Relaxed structures: amorphous Ge46Si22Te32

A learned potential made each cell by melting and quenching, and DFT then relaxed it at 0 K.

A cell of the glass, with its volume free (Ge46Si22Te32), relaxed in r2SCAN+rVV10:
100
Lattice="13.9683 0 0 0 13.9683 0 0 0 13.9683" pbc="T T T"
Si 11.524 5.323 0.108
Si 4.034 4.849 0.356
Te 11.003 7.816 0.435
Si 3.58 11.973 0.458
Ge 1.336 8.176 0.584
Ge 8.272 13.432 0.599
Ge 9.388 4.323 0.669
Te 12.196 11.201 0.887
Si 3.507 2.652 1.145
Ge 8.334 6.493 1.277
Te 6.987 9.584 1.414
Si 2.751 9.959 1.421
Si 5.516 1.539 1.551
Ge 12.713 0.015 1.7
Si 10.136 0.41 1.881
Ge 4.647 8.612 2.141
Ge 12.8 5.384 2.189
Si 4.518 6.183 2.222
Ge 6.935 12.052 2.156
Ge 4.81 13.216 2.151
Ge 9.386 2.622 2.424
Te 13.602 2.76 2.41
Ge 0.716 7.006 2.684
Ge 6.688 5.372 2.753
Ge 6.966 2.884 2.928
Ge 2.194 2.355 3.147
Ge 1.418 10.822 3.329
Ge 2.681 5.877 3.757
Ge 0.054 12.959 3.857
Te 10.209 13.093 4.031
Te 10.998 5.745 4.084
Te 13.717 8.926 4.158
Si 10.542 3.216 4.435
Ge 1.997 0.347 4.539
Ge 4.631 9.045 4.531
Ge 7.739 12.39 4.451
Ge 4.12 13.073 4.507
Ge 12.685 2.035 4.891
Si 2.447 3.829 4.974
Ge 3.17 10.884 5.068
Si 6.559 2.249 5.16
Te 7.431 6.079 5.212
Te 8.67 10.144 5.448
Si 6.157 13.925 5.486
Ge 6.656 8.564 5.71
Ge 0.094 3.937 5.897
Te 3.23 7.234 5.917
Ge 13.12 11.826 5.984
Ge 4.571 3.314 6.24
Te 8.883 2.612 6.287
Ge 13.227 6.327 6.565
Ge 9.975 7.63 6.899
Ge 2.094 0.637 7.047
Ge 5.273 5.587 7.19
Te 11.386 13.532 7.275
Ge 2.695 10.633 7.492
Ge 1.018 12.431 7.619
Te 12.026 9.374 7.724
Te 6.284 0.2 7.99
Si 4.168 1.602 7.983
Te 11.062 5.265 7.997
Ge 5.891 8.254 8.057
Te 0.476 2.532 8.184
Te 5.168 10.894 8.386
Ge 10.722 11.407 8.928
Te 0.558 6.697 9.04
Ge 2.427 8.67 9.022
Si 12.596 0.875 9.108
Te 7.309 4.068 9.08
Te 8.359 8.069 9.077
Te 3.585 5.294 9.485
Ge 8.291 10.815 9.491
Ge 12.374 7.906 9.964
Ge 4.523 7.766 10.138
Te 0.371 13.164 10.106
Si 4.242 1.923 10.406
Te 8.82 13.95 10.567
Ge 10.842 1.749 10.703
Si 5.385 3.961 10.669
Ge 10.589 6.099 10.711
Ge 12.311 11.577 10.827
Ge 9.218 3.809 10.934
Te 2.017 10.109 11.202
Te 1.963 2.486 11.416
Ge 13.474 9.545 11.42
Te 12.755 4.924 11.922
Te 9.267 9.976 11.855
Si 4.967 0.486 12.231
Te 5.019 11.901 12.306
Ge 9.311 12.434 12.637
Si 5.941 4.673 12.846
Si 11.639 12.673 12.816
Te 12.284 1.168 12.92
Te 6.936 6.957 12.903
Ge 7.881 3.211 12.985
Te 2.237 6.16 13.043
Si 2.965 1.208 13.341
Si 6.802 1.147 13.597
Si 13.173 9.027 13.713
Te 1.461 13.233 13.948

A cell of the glass, with its volume free (Ge46Si22Te32), relaxed in r2SCAN+rVV10:
100
Lattice="13.9309 0 0 0 13.9309 0 0 0 13.9309" pbc="T T T"
Te 2.621 9.364 0.069
Si 5.8 12.669 0.244
Ge 8.383 5.357 0.339
Ge 5.132 8.731 1.005
Ge 13.403 10.957 0.957
Si 0.177 0.489 1.109
Ge 8.492 10.421 1.173
Te 4.535 4.763 1.395
Ge 6.412 6.558 1.427
Ge 9.9 8.431 1.43
Si 0.15 2.824 1.637
Te 13.683 6.787 1.555
Ge 2.252 13.307 1.558
Ge 12.279 8.966 1.828
Si 1.637 11.001 1.959
Te 7.422 1.723 2.313
Ge 10.029 4.648 2.369
Te 12.515 12.949 2.393
Si 6.397 13.349 2.427
Si 12.376 3.917 2.944
Si 7.72 11.554 3.143
Si 9.572 6.849 3.19
Te 2.085 2.931 3.332
Ge 4.378 9.181 3.37
Si 2.656 0.454 3.641
Ge 7.209 6.89 3.814
Ge 2.212 10.103 4.12
Ge 4.959 0.105 4.267
Ge 13.365 5.798 4.271
Te 12.243 1.748 4.391
Te 3.801 6.742 4.351
Te 12.36 9.585 4.417
Ge 6.242 10.263 4.535
Te 9.713 12.168 4.468
Ge 9.502 1.109 4.612
Ge 11.33 7.174 4.76
Te 9.383 4.001 4.96
Ge 6.819 4.602 4.97
Ge 0.807 8.198 4.974
Si 1.286 13.469 5.278
Ge 5.706 2.228 5.41
Ge 5.136 12.095 5.831
Ge 7.262 8.438 5.87
Ge 2.73 11.709 6.016
Si 5.097 7.415 6.452
Ge 0.017 4.859 6.555
Te 12.58 12.809 6.699
Ge 1.447 1.348 6.81
Ge 13.111 2.531 6.939
Te 3.651 2.896 7.087
Te 10.399 7.09 7.145
Ge 6.92 1.078 7.417
Te 6.309 5.363 7.443
Te 9.555 1.422 7.457
Ge 1.224 8.683 7.479
Ge 2.236 5.289 7.635
Te 8.473 11.168 7.769
Si 6.374 12.623 7.849
Si 3.271 7.473 7.936
Si 1.868 10.878 8.122
Si 10.291 12.979 8.061
Ge 12.573 6.07 8.235
Si 0.162 12.367 8.717
Si 13.51 8.049 9.152
Te 1.701 0.374 9.277
Te 11.472 9.587 9.348
Te 6.187 2.496 9.59
Te 9.24 5.071 9.648
Te 7.458 8.762 9.773
Te 12.482 2.477 9.968
Te 1.724 4.487 10.042
Ge 5.371 12.089 10.029
Ge 3.332 10.614 10.104
Ge 3.563 8.035 10.249
Ge 11.794 4.944 10.308
Ge 10.598 13.106 10.43
Ge 12.621 11.641 10.507
Si 8.418 3.077 10.853
Ge 5.55 0.415 11.122
Ge 10.363 1.554 11.133
Te 5.792 6.956 11.167
Si 6.964 10.693 11.307
Te 13.908 7.843 11.708
Ge 2.36 6.466 11.83
Ge 8.79 12.163 11.756
Si 2.469 11.361 12.298
Te 3.536 1.492 12.396
Te 13.77 0.325 12.566
Ge 0.048 11.65 12.564
Ge 4.724 4.234 12.734
Ge 7.318 13.863 12.715
Ge 7.227 3.745 12.833
Ge 12.463 5.616 12.803
Te 9.737 7.226 13.018
Te 0.733 3.812 13.313
Si 3.585 13.125 13.538
Te 10.658 2.096 13.704
Ge 6.468 10.398 13.703
Si 8.149 1.822 13.864
Te 10.203 11.981 13.925

A cell of the glass, with its volume free (Ge46Si22Te32), relaxed in r2SCAN+rVV10:
100
Lattice="14.0185 0 0 0 14.0185 0 0 0 14.0185" pbc="T T T"
Ge 11.166 12.508 0.31
Te 2.255 1.693 0.44
Ge 1.238 5.771 0.414
Ge 11.916 10.094 0.64
Si 0.234 9.498 0.771
Te 12.47 3.261 1.311
Te 7.87 10.567 1.327
Si 0.968 3.653 1.424
Ge 9.178 6.756 1.477
Ge 3.631 9.061 1.505
Te 1.832 11.261 1.639
Te 6.552 7.094 1.702
Ge 8.511 2.756 1.888
Ge 7.075 13.085 1.925
Si 0.529 7.496 2.015
Te 5.842 3.116 2.057
Si 10.731 8.499 2.091
Si 9.498 4.801 2.836
Te 11.24 13.747 2.813
Ge 5.791 9.67 2.886
Ge 12.39 7.042 3.085
Ge 8.689 0.594 3.224
Ge 3.047 1.48 3.186
Si 9.489 10.084 3.322
Si 11.796 4.689 3.352
Te 4.911 12.489 3.402
Ge 5.46 5.394 3.537
Te 1.892 3.95 3.701
Te 2.309 8.006 3.739
Te 0.77 13.916 3.675
Ge 1.36 10.935 4.339
Ge 7.783 5.269 4.432
Si 10.811 11.715 4.353
Ge 7.558 9.623 4.679
Si 12.868 10.563 4.922
Ge 12.163 8.237 5.238
Ge 12.784 3.92 5.496
Ge 7.946 7.435 5.542
Ge 8.688 0.988 5.797
Si 5.305 12.517 5.912
Si 0.266 0.717 6.006
Te 5.68 1.041 6.172
Te 11.844 1.389 6.221
Ge 9.443 12.575 6.198
Te 13.957 6.683 6.443
Si 10.193 7.322 6.428
Si 7.358 11.324 6.382
Ge 10.772 4.976 6.575
Te 5.446 7.518 6.612
Te 2.117 2.31 6.657
Te 8.31 4.043 6.676
Ge 12.989 11.264 7.226
Ge 3.086 11.894 7.15
Te 2.385 9.37 7.425
Ge 0.792 12.92 7.445
Si 10.838 11.967 8.102
Ge 7.357 10.494 8.614
Ge 9.918 7.974 8.697
Ge 4.906 0.865 8.827
Ge 0.12 9.741 8.773
Si 11.358 4.613 8.86
Ge 13.53 7.414 8.905
Si 6.153 8.425 8.854
Te 5.207 4.62 9.107
Ge 1.496 2.221 9.192
Si 9.651 10.269 9.228
Ge 4.158 12.56 9.21
Ge 13.617 3.771 9.547
Ge 0.89 13.881 9.738
Ge 7.873 7.115 9.801
Te 7.245 0.453 9.925
Te 9.548 3.188 9.911
Si 11.497 6.688 9.855
Te 11.082 13.776 9.874
Si 6.303 12.115 10.043
Ge 3.802 2.657 10.204
Si 7.49 4.765 10.26
Te 1.162 5.874 10.277
Te 4.273 8.832 10.458
Ge 13.548 10.492 11.067
Si 13.165 12.916 11.069
Te 2.743 12.922 11.319
Si 9.538 10.118 11.543
Te 13.185 3.095 12.043
Ge 7.946 8.338 11.971
Ge 11.512 6.919 12.213
Ge 11.671 9.4 12.3
Ge 6.276 11.39 12.31
Ge 13.654 5.646 12.535
Te 1.327 9.215 12.512
Te 8.77 12.318 12.526
Ge 4.379 1.874 12.591
Ge 7.59 4.604 12.669
Ge 5.627 8.999 12.804
Ge 9.149 6.527 13.106
Te 8.782 2.347 13.362
Te 13.5 13.578 13.446
Ge 5.286 4.041 13.572
Te 3.711 6.218 13.666
Te 5.396 13.369 13.898

A cell of the glass, with its volume free (Ge46Si22Te32), relaxed in r2SCAN+rVV10:
100
Lattice="13.9871 0 0 0 13.9871 0 0 0 13.9871" pbc="T T T"
Ge 11.318 12.248 0.035
Ge 12.83 4.3 0.177
Si 9.077 4.791 0.209
Ge 11.117 6.091 0.166
Te 4.301 8.985 0.372
Si 11.928 2.139 0.647
Ge 1.03 7.062 0.722
Ge 12.892 10.598 1.104
Te 8.928 12.623 1.11
Ge 7.914 1.15 1.246
Te 8.385 9.02 1.375
Ge 1.212 11.328 1.633
Si 0.188 5.158 1.906
Ge 5.864 4.76 2.042
Si 2.772 7.848 2.116
Te 2.125 3.528 2.184
Te 5.425 12.344 2.152
Ge 6.033 9.779 2.277
Si 8.272 5.027 2.412
Ge 11.154 7.113 2.491
Ge 12.533 1.986 3
Te 5.379 2.342 3.127
Si 8.816 7.187 3.072
Ge 4.364 6.432 3.296
Si 0.896 1.595 3.374
Ge 1.794 9.667 3.37
Te 11.749 9.697 3.363
Te 1.59 13.183 3.425
Ge 8.946 1.449 3.58
Si 12.769 5.797 3.657
Te 11.249 13.865 3.915
Ge 9.388 3.79 4.186
Ge 5.264 8.553 4.3
Si 11.765 3.808 4.361
Si 6.147 12.757 4.559
Si 13.903 9.206 4.766
Te 7.984 11.055 5.046
Ge 3.509 10.095 5.051
Ge 7.347 0.729 5.285
Ge 4.116 2.914 5.361
Ge 3.662 5.334 5.364
Si 13.588 7.001 5.455
Ge 8.599 7.311 5.461
Ge 1.933 1.807 5.568
Ge 4.365 12.201 6.062
Si 8.936 5.049 6.179
Si 6.424 7.877 6.226
Ge 10.097 9.074 6.308
Ge 1.47 5.823 6.443
Ge 12.352 13.866 6.423
Ge 8.712 13.042 6.649
Si 12.285 3.599 6.665
Ge 6.061 2.224 6.786
Ge 0.704 3.498 6.859
Si 5.369 5.944 6.908
Ge 2.659 13.824 6.912
Si 11.85 7.487 7.003
Ge 0.182 10.346 6.964
Te 2.608 9.287 7.443
Ge 0.469 12.823 7.405
Ge 7.072 4.329 7.452
Ge 10.879 5.358 7.591
Te 10.92 12.041 7.627
Te 11.106 1.711 7.79
Ge 6.365 9.21 8.249
Si 5.361 11.432 8.178
Ge 1.586 7.014 8.641
Ge 3.991 6.387 8.803
Te 12.865 9.007 8.816
Te 8.908 9.268 8.857
Te 7.331 12.879 8.973
Ge 5.921 1.221 9.062
Si 1.446 3.284 9.121
Ge 3.604 0.284 9.2
Te 3.843 3.988 9.882
Ge 7.276 4.798 9.918
Te 13.829 13.433 9.891
Te 10 5.076 10.021
Te 13.504 4.542 10.122
Te 3.817 11.85 10.126
Si 1.627 1.216 10.189
Te 5.213 8.082 10.352
Si 7.254 2.477 10.797
Te 9.647 1.51 11.422
Te 10.516 11.43 11.633
Ge 8.84 9.141 11.859
Te 1.028 10.056 12.066
Te 11.86 7.674 12.225
Te 6.616 10.519 12.328
Ge 0.581 4.217 12.448
Ge 8.159 12.769 12.354
Te 1.885 1.916 12.619
Te 2.224 6.215 12.565
Te 5.898 1.979 12.907
Te 7.286 5.995 12.908
Te 13.1 0.156 13.545
Ge 5.11 4.542 13.589
Si 13.605 8.771 13.709
Ge 2.81 11.335 13.669
Ge 9.608 2.41 13.909

A cell of the glass, with its volume free (Ge46Si22Te32), relaxed in r2SCAN+rVV10:
100
Lattice="13.94 0 0 0 13.94 0 0 0 13.94" pbc="T T T"
Ge 0.099 8.997 0.105
Ge 10.395 10.095 0.242
Te 7.214 6.824 0.341
Ge 4.343 4.874 0.396
Si 0.85 6.773 0.427
Te 7.615 3.296 0.623
Te 3.865 9.321 0.645
Ge 9.4 1.366 0.732
Ge 3.044 6.863 1.418
Ge 3.658 1.456 1.469
Si 13.333 5.243 1.5
Te 11.981 11.893 1.538
Ge 8.385 13.107 1.626
Ge 9.972 8.067 1.683
Te 2.04 13.206 1.672
Si 0.48 3.194 1.841
Ge 13.242 0.973 2.218
Ge 13.522 9.881 2.327
Te 6.541 11.001 2.52
Te 10.832 2.505 2.621
Ge 4.165 3.73 2.683
Ge 8.846 9.786 3.089
Si 11.913 8.338 3.278
Ge 10.009 11.999 3.303
Te 7.274 0.903 3.597
Ge 1.889 3.785 3.65
Si 12.938 6.216 3.634
Si 2.521 7.643 3.649
Ge 1.639 9.972 3.779
Te 5.865 4.393 4.519
Si 1.191 5.932 4.514
Te 3.355 0.323 4.608
Ge 9.039 2.638 4.693
Te 4.632 8.315 4.899
Ge 5.969 11.756 4.984
Te 13.214 1.212 5.195
Te 11.468 4.874 5.208
Te 8.387 8.407 5.239
Ge 3.64 10.981 5.157
Si 1.683 2.018 5.261
Ge 11.6 9.386 5.482
Si 10.915 11.758 5.566
Ge 6.33 0.177 5.951
Te 0.392 9.303 6.066
Ge 5.017 2.571 6.386
Si 7.181 10.278 6.468
Ge 12.659 13.036 6.779
Ge 1.146 5.547 6.883
Ge 9.001 11.682 7.083
Ge 5.269 6.878 7.237
Te 9.852 1.592 7.373
Te 2.188 3.171 7.446
Ge 0.628 11.546 7.548
Ge 3.115 11.594 7.52
Ge 12.697 5.525 7.722
Ge 10.779 8.606 7.726
Si 8.053 13.78 7.69
Te 4.069 0.068 8.081
Te 9.347 6.385 8.117
Te 6.726 3.811 8.227
Ge 6.105 9.103 8.34
Te 2.78 6.949 8.364
Ge 11.825 0.305 8.801
Si 9.778 10.454 8.947
Te 13.012 8.035 9.115
Ge 4.294 10.454 9.375
Te 13.255 3.739 9.727
Ge 0.364 10.388 9.712
Te 0.852 0.196 9.811
Si 10.94 12.207 9.967
Ge 7.248 13.748 10.047
Ge 7.942 9.391 10.076
Ge 6.362 2.239 10.316
Si 3.254 0.567 10.469
Ge 2.433 9.187 10.541
Ge 9.03 7.23 10.59
Te 3.871 2.958 10.777
Te 9.975 3.206 10.92
Ge 5.574 11.96 10.865
Te 5.127 6.926 11.094
Ge 11.457 7.511 11.236
Si 12.702 11.348 11.21
Ge 9.316 13.159 11.514
Ge 12.722 5.446 11.648
Si 7.365 5.958 11.866
Ge 7.621 3.552 11.981
Te 1.283 6.171 11.96
Si 0.061 13.136 12.005
Si 7.097 10.525 12.062
Si 4.006 13.166 12.23
Si 10.354 1.206 12.447
Ge 12.103 9.479 12.597
Ge 1.961 10.066 12.863
Ge 5.852 8.656 12.962
Te 12.84 1.211 13.084
Si 1.976 12.438 13.196
Si 8.7 11.683 13.384
Te 5.527 0.436 13.81
Te 2.131 3.066 13.809
Te 11.392 4.918 13.864

A cell of the glass, with its volume free (Ge46Si22Te32), relaxed in r2SCAN+rVV10:
100
Lattice="14.0103 0 0 0 14.0103 0 0 0 14.0103" pbc="T T T"
Te 13.058 9.048 0.043
Si 9.898 0.581 0.566
Si 0.64 7.013 0.599
Ge 10.1 10.815 0.555
Ge 6.21 4.463 0.941
Te 3.012 8.129 0.915
Si 5.831 0.21 1.092
Te 7.581 11.425 1.058
Te 2.335 4.765 1.335
Ge 1.239 0.391 1.494
Si 9.977 6.627 1.461
Ge 0.41 2.881 1.595
Te 4.549 2.229 1.746
Ge 10.308 4.272 1.669
Te 7.575 7.386 1.658
Si 8.022 13.814 1.766
Ge 4.358 12.42 2.12
Si 13.415 6.41 2.535
Te 11.29 0.996 2.631
Si 12.619 4.174 2.636
Ge 10.985 9.815 2.709
Ge 3.27 10.068 2.748
Te 7.952 3.627 2.906
Ge 13.428 13.56 3.072
Ge 11.374 7.444 3.219
Ge 12.959 11.121 3.549
Ge 2.828 5.857 3.641
Te 2.581 13.559 3.809
Ge 7.26 6.025 3.961
Ge 1.104 9.869 4.048
Ge 0.951 7.394 4.066
Ge 8.44 0.149 4.151
Te 8.8 9.851 4.344
Ge 4.461 1.411 4.527
Te 5.068 9.23 4.467
Ge 4.93 6.642 4.667
Te 6.046 13.124 4.735
Ge 12.215 3.361 4.888
Te 2.192 3.724 5.094
Ge 9.609 12.207 5.221
Te 13.721 1.054 5.42
Ge 10.14 1.889 5.383
Ge 10.902 6.983 5.647
Si 8.767 5.9 5.859
Te 12.085 11.388 6.003
Te 6.27 3.148 6.332
Si 12.56 5.292 6.323
Ge 0.422 6.73 6.297
Si 8.762 3.605 6.381
Te 1.395 10.543 6.614
Ge 10.239 9.245 6.782
Ge 11.551 0.399 7.013
Si 2.156 5.314 7.054
Ge 4.293 6.311 7.086
Ge 6.641 10.549 7.373
Te 8.807 12.262 7.726
Si 0.327 8.564 7.809
Ge 6.563 0.074 7.899
Te 3.364 0.896 8.031
Ge 7.815 6.39 8.04
Ge 5.837 4.878 8.298
Ge 12.916 4.475 8.538
Ge 11.634 2.406 8.568
Si 9.356 3.173 8.612
Te 4.266 8.429 8.574
Si 1.311 4.396 9.021
Te 7.962 8.765 9.002
Te 12.128 8.767 9.188
Te 13.7 12.728 9.215
Si 7.935 1.508 9.486
Te 5.764 11.993 9.548
Ge 9.341 5.359 9.609
Ge 1.867 8.183 9.579
Ge 2.973 12.557 9.622
Si 2.624 2.595 9.734
Ge 11.658 6.179 9.815
Ge 4.721 3.759 10.282
Te 9.655 0.114 10.819
Si 11.694 1.668 10.813
Ge 1.755 6.028 10.775
Si 13.612 0.33 11.114
Ge 6.577 2.414 11.263
Ge 13.272 10.753 11.293
Te 1.887 9.99 11.414
Ge 1.547 1.679 11.745
Te 4.159 5.739 11.836
Te 8.13 5.885 11.882
Ge 3.184 13.754 11.977
Ge 11.99 5.776 12.172
Te 5.871 0.083 12.512
Si 11.766 3.325 12.478
Te 9.492 9.21 12.547
Si 0.316 5.69 12.669
Ge 7.728 3.583 13.076
Ge 0.127 3.292 13.171
Ge 10.7 12.771 13.179
Te 13.354 12.972 13.304
Si 11.035 7.506 13.551
Si 9.897 2.814 13.814
Te 2.816 12.055 13.929
